Relaxed structures: F-43m HfPdSn(110) on R-3m AgScO2(01-12)

3 cells of HfPdSn(110) on 4 of AgScO2(01-12), with [001] along [2-1-10]; the film is strained by +1.6% and −3.3% in the plane and +0.6% along its normal. The learned potential PET-MAD placed the film on the substrate, for up to three pairs of terminations. DFT then relaxed up to 6 Å on each side of the interface, with the rest of the substrate held and the rest of the film rigid, and the same atoms of each slab alone.

The interface (28 Ag, 30 Hf, 56 O, 30 Pd, 28 Sc and 30 Sn atoms), relaxed in r2SCAN+rVV10:
202
Lattice="6.3988 0 0 0 12.9208 0 0 0 53.76" pbc="T T F"
O 3.198 3.623 7.02
O 6.398 3.623 7.02
O 3.198 10.083 7.02
O 6.398 10.083 7.02
Ag 3.199 1.649 7.6
Ag 6.398 1.649 7.6
Sc 1.601 4.682 7.61
Sc 4.8 4.682 7.61
Ag 3.199 8.11 7.6
Ag 6.398 8.11 7.6
Sc 1.601 11.142 7.61
Sc 4.8 11.142 7.61
O 0 6.079 8.045
O 3.2 6.079 8.045
O 0 12.54 8.045
O 3.2 12.54 8.045
O 1.6 4.469 9.624
O 4.8 4.469 9.624
O 1.6 10.929 9.624
O 4.8 10.929 9.624
Sc 0 5.757 10.129
Sc 3.199 5.757 10.129
Sc 0 12.217 10.129
Sc 3.199 12.217 10.129
Ag 1.601 2.486 10.206
Ag 4.8 2.486 10.206
Ag 1.601 8.946 10.206
Ag 4.8 8.946 10.206
O 1.601 0.5 10.741
O 4.8 0.5 10.741
O 1.601 6.96 10.741
O 4.8 6.96 10.741
O 0 5.272 12.2
O 3.199 5.272 12.2
O 0 11.732 12.2
O 3.199 11.732 12.2
Sc 1.6 0.061 12.791
Sc 4.799 0.061 12.791
Ag 0 3.292 12.791
Ag 3.199 3.292 12.791
Sc 1.6 6.522 12.791
Sc 4.799 6.522 12.791
Ag 0 9.752 12.791
Ag 3.199 9.752 12.791
O 0 1.311 13.382
O 3.199 1.311 13.382
O 0 7.772 13.382
O 3.199 7.772 13.382
O 1.6 6.064 14.855
O 4.799 6.064 14.855
O 1.6 12.525 14.855
O 4.799 12.525 14.855
Sc 0 0.854 15.446
Sc 3.199 0.854 15.446
Ag 1.6 4.084 15.446
Ag 4.799 4.084 15.446
Sc 0 7.314 15.446
Sc 3.199 7.314 15.446
Ag 1.6 10.544 15.446
Ag 4.799 10.544 15.446
O 1.6 2.103 16.037
O 4.799 2.103 16.037
O 1.6 8.564 16.037
O 4.799 8.564 16.037
O 0 0.396 17.51
O 3.199 0.396 17.51
O 0 6.856 17.51
O 3.199 6.856 17.51
Sc 1.6 1.646 18.101
Sc 4.799 1.646 18.101
Ag 0 4.876 18.101
Ag 3.199 4.876 18.101
Sc 1.6 8.106 18.101
Sc 4.799 8.106 18.101
Ag 0 11.336 18.101
Ag 3.199 11.336 18.101
O 0 2.896 18.692
O 3.199 2.896 18.692
O 0 9.356 18.692
O 3.199 9.356 18.692
O 1.624 1.19 20.147
O 4.792 1.178 20.154
O 1.601 7.672 20.172
O 4.797 7.668 20.17
Sc 3.205 2.429 20.742
Ag 1.615 5.677 20.697
Ag 4.795 5.67 20.713
Ag 1.616 12.129 20.665
Ag 4.79 12.112 20.709
Sc 0.016 2.399 20.766
Sc 3.206 8.87 20.763
Sc 6.39 8.884 20.762
O 1.597 3.713 21.292
O 4.831 3.689 21.287
O 1.605 10.18 21.329
O 4.792 10.163 21.417
O 0.052 2.093 22.755
O 3.196 2.072 22.813
O 0.016 8.501 22.785
O 3.18 8.48 22.831
Sc 4.741 3.327 23.292
Sc 1.7 3.396 23.33
Sc 1.626 9.767 23.284
Sc 4.756 9.66 23.398
O 3.26 4.665 23.52
Ag 4.436 6.583 24.079
Ag 1.115 6.931 24.093
O 3.116 10.904 24.099
Ag 6.382 0.554 24.324
Ag 2.972 0.41 24.35
O 0.051 10.697 24.356
O 6.352 3.847 24.704
Hf 6.232 11.182 26.206
Sn 2.935 2.5 26.305
Hf 6.366 2.688 26.275
Sn 2.797 6.862 26.293
Sn 3.191 11.143 26.272
Pd 4.738 0.455 26.48
Pd 4.521 4.718 26.507
Hf 6.143 6.781 26.507
Pd 4.626 8.888 26.484
Pd 1.503 11.149 28.501
Hf 3.101 0.414 28.602
Sn 6.264 0.389 28.634
Hf 3.037 4.699 28.629
Hf 3.05 8.958 28.605
Sn 6.228 9.03 28.612
Pd 1.472 2.547 28.662
Sn 6.195 4.648 28.66
Pd 1.395 6.832 28.668
Sn 3.018 11.152 30.827
Hf 6.301 11.154 30.815
Pd 4.657 0.372 30.871
Sn 3.03 2.529 30.879
Hf 6.267 2.523 30.874
Pd 4.641 4.689 30.881
Sn 3.014 6.848 30.869
Hf 6.243 6.851 30.877
Pd 4.649 9.01 30.862
Hf 3.064 0.382 33.104
Sn 6.221 0.381 33.102
Pd 1.452 2.535 33.104
Hf 3.064 4.689 33.104
Sn 6.221 4.688 33.102
Pd 1.452 6.842 33.104
Hf 3.064 8.996 33.104
Sn 6.221 8.995 33.102
Pd 1.452 11.149 33.104
Pd 4.652 0.381 35.346
Sn 3.022 2.534 35.344
Hf 6.263 2.536 35.346
Pd 4.652 4.688 35.346
Sn 3.022 6.841 35.344
Hf 6.263 6.843 35.346
Pd 4.652 8.995 35.346
Sn 3.022 11.148 35.344
Hf 6.263 11.149 35.346
Hf 3.064 0.382 37.587
Sn 6.221 0.381 37.585
Pd 1.452 2.535 37.587
Hf 3.064 4.689 37.587
Sn 6.221 4.688 37.585
Pd 1.452 6.842 37.587
Hf 3.064 8.996 37.587
Sn 6.221 8.995 37.585
Pd 1.452 11.149 37.587
Pd 4.652 0.381 39.829
Sn 3.022 2.534 39.827
Hf 6.263 2.536 39.829
Pd 4.652 4.688 39.829
Sn 3.022 6.841 39.827
Hf 6.263 6.843 39.829
Pd 4.652 8.995 39.829
Sn 3.022 11.148 39.827
Hf 6.263 11.149 39.829
Hf 3.064 0.382 42.071
Sn 6.221 0.381 42.069
Pd 1.452 2.535 42.071
Hf 3.064 4.689 42.071
Sn 6.221 4.688 42.069
Pd 1.452 6.842 42.071
Hf 3.064 8.996 42.071
Sn 6.221 8.995 42.069
Pd 1.452 11.149 42.071
Pd 4.661 0.382 44.289
Sn 3.038 2.538 44.301
Pd 4.661 4.689 44.289
Sn 3.038 6.845 44.301
Pd 4.661 8.996 44.289
Sn 3.038 11.152 44.301
Hf 6.266 2.537 44.36
Hf 6.266 6.844 44.36
Hf 6.266 11.15 44.36
Hf 3.064 0.387 46.462
Pd 1.444 2.541 46.466
Hf 3.064 4.694 46.462
Pd 1.444 6.848 46.466
Hf 3.064 9.001 46.462
Pd 1.444 11.155 46.466
Sn 6.119 0.383 46.774
Sn 6.119 4.689 46.774
Sn 6.119 8.996 46.774

The strained slab of F-43m HfPdSn(110) alone (30 Hf, 30 Pd and 30 Sn atoms), relaxed in r2SCAN+rVV10:
90
Lattice="6.3988 0 0 0 12.9208 0 0 0 34.56" pbc="T T F"
Sn 2.925 2.619 6.934
Sn 2.926 6.926 6.934
Sn 2.925 11.233 6.934
Pd 4.72 0.467 7.278
Hf 6.336 2.62 7.262
Pd 4.72 4.773 7.279
Hf 6.337 6.927 7.262
Pd 4.72 9.08 7.279
Hf 6.336 11.234 7.262
Hf 3.13 0.465 9.392
Sn 6.29 0.465 9.45
Pd 1.49 2.619 9.431
Hf 3.13 4.772 9.392
Sn 6.29 4.772 9.45
Pd 1.49 6.926 9.431
Hf 3.13 9.079 9.392
Sn 6.29 9.079 9.45
Pd 1.49 11.233 9.431
Pd 4.704 0.465 11.671
Sn 3.069 2.618 11.662
Hf 6.315 2.618 11.677
Pd 4.704 4.772 11.671
Sn 3.069 6.925 11.662
Hf 6.315 6.925 11.677
Pd 4.704 9.079 11.671
Sn 3.069 11.232 11.662
Hf 6.315 11.232 11.677
Hf 3.116 0.465 13.913
Sn 6.273 0.464 13.911
Pd 1.505 2.618 13.913
Hf 3.116 4.772 13.913
Sn 6.273 4.771 13.911
Pd 1.505 6.925 13.913
Hf 3.116 9.079 13.913
Sn 6.273 9.078 13.911
Pd 1.505 11.232 13.913
Pd 4.704 0.464 16.154
Sn 3.074 2.617 16.152
Hf 6.316 2.619 16.154
Pd 4.704 4.771 16.154
Sn 3.074 6.924 16.152
Hf 6.316 6.926 16.154
Pd 4.704 9.078 16.154
Sn 3.074 11.231 16.152
Hf 6.316 11.232 16.154
Hf 3.116 0.465 18.396
Sn 6.273 0.464 18.394
Pd 1.505 2.618 18.396
Hf 3.116 4.772 18.396
Sn 6.273 4.771 18.394
Pd 1.505 6.925 18.396
Hf 3.116 9.079 18.396
Sn 6.273 9.078 18.394
Pd 1.505 11.232 18.396
Pd 4.704 0.464 20.638
Sn 3.074 2.617 20.636
Hf 6.316 2.619 20.638
Pd 4.704 4.771 20.638
Sn 3.074 6.924 20.636
Hf 6.316 6.926 20.638
Pd 4.704 9.078 20.638
Sn 3.074 11.231 20.636
Hf 6.316 11.232 20.638
Hf 3.116 0.465 22.88
Sn 6.273 0.464 22.878
Pd 1.505 2.618 22.88
Hf 3.116 4.772 22.88
Sn 6.273 4.771 22.878
Pd 1.505 6.925 22.88
Hf 3.116 9.079 22.88
Sn 6.273 9.078 22.878
Pd 1.505 11.232 22.88
Pd 4.713 0.465 25.098
Sn 3.09 2.621 25.11
Pd 4.713 4.772 25.098
Sn 3.09 6.928 25.11
Pd 4.713 9.079 25.098
Sn 3.09 11.235 25.11
Hf 6.319 2.619 25.169
Hf 6.319 6.926 25.169
Hf 6.319 11.233 25.169
Hf 3.117 0.47 27.271
Pd 1.496 2.624 27.275
Hf 3.117 4.777 27.271
Pd 1.496 6.931 27.275
Hf 3.117 9.084 27.271
Pd 1.496 11.238 27.275
Sn 6.171 0.466 27.583
Sn 6.171 4.772 27.583
Sn 6.171 9.079 27.583
